Relaxed structures: In0.6875Ga0.3125As/In0.375Al0.625As on InP(001)

Each layer is strained to the substrate's lattice, and an alloy is one quasirandom cell.

A superlattice of the two layers (Al15As48Ga6In27), relaxed in r2SCAN:
96
Lattice="8.3226 0 0 0 8.3226 0 0 0 35.3087" pbc="T T T"
In 0.006 4.214 0.68
In 4.157 4.209 0.727
In 0.005 8.274 0.742
Ga 4.158 8.278 0.703
As 6.256 4.17 2.241
As 2.201 8.294 2.203
As 6.124 8.305 2.185
As 2.069 4.183 2.26
In 2.121 2.075 3.785
In 6.203 2.074 3.782
In 2.125 6.244 3.831
In 6.204 6.243 3.784
As 8.322 2.068 5.31
As 8.303 6.255 5.303
As 4.163 2.185 5.43
As 4.189 6.141 5.424
Ga 4.182 4.176 6.891
In 8.298 4.173 6.873
In 4.183 8.315 6.868
In 8.295 8.312 6.873
As 2.182 4.256 8.32
As 6.136 4.158 8.408
As 2.079 8.229 8.38
As 6.237 0.005 8.467
In 2.11 2.088 9.795
Ga 6.2 2.08 9.801
Ga 2.118 6.242 9.785
Ga 6.21 6.243 9.794
As 0.004 6.218 11.097
As 8.218 2.104 11.176
As 4.164 6.333 11.211
As 4.254 1.986 11.288
In 4.182 4.176 12.707
In 8.299 4.18 12.732
Ga 4.186 8.308 12.715
In 8.305 8.305 12.688
As 2.175 0.015 14.15
As 2.094 4.144 14.243
As 6.152 8.314 14.196
As 6.225 4.163 14.293
In 2.121 6.26 15.745
In 2.121 2.061 15.807
In 6.204 2.058 15.821
In 6.204 6.261 15.802
As 0.016 6.176 17.28
As 0.005 2.147 17.354
As 4.146 6.255 17.396
As 4.157 2.064 17.47
Al 0.006 4.198 18.715
Al 4.157 4.194 18.747
In 0.006 8.288 18.81
Al 4.157 8.285 18.783
As 2.077 4.264 20.09
As 6.248 4.267 20.079
As 2.2 8.221 20.244
As 6.125 8.219 20.233
In 2.118 2.125 21.617
In 6.206 2.125 21.607
Al 2.113 6.198 21.625
Al 6.212 6.198 21.619
As 0 6.231 22.927
As 4.164 6.118 23.042
As 8.321 2.076 23.102
As 4.165 2.184 23.218
In 0 4.198 24.588
Al 4.163 4.191 24.585
In 0 8.272 24.585
In 4.163 8.275 24.585
As 2.192 4.174 26.049
As 6.133 4.174 26.05
As 2.08 8.315 26.172
As 6.244 8.315 26.174
Al 2.112 2.122 27.447
Al 6.212 2.122 27.448
Al 2.112 6.207 27.439
Al 6.212 6.207 27.44
As 0.001 6.109 28.708
As 0.001 2.211 28.759
As 4.162 6.234 28.819
As 4.162 2.091 28.867
In 0 8.296 30.15
Al 0 4.193 30.232
Al 4.163 4.193 30.214
Al 4.163 8.294 30.186
As 2.097 4.262 31.581
As 6.227 4.261 31.585
As 2.175 8.227 31.603
As 6.149 8.228 31.606
Al 2.112 6.253 33.049
In 2.119 2.078 33.052
In 6.204 2.078 33.06
Al 6.211 6.253 33.052
As 0.002 6.263 34.352
As 0.004 2.067 34.544
As 4.16 6.323 34.468
As 4.157 1.995 34.66
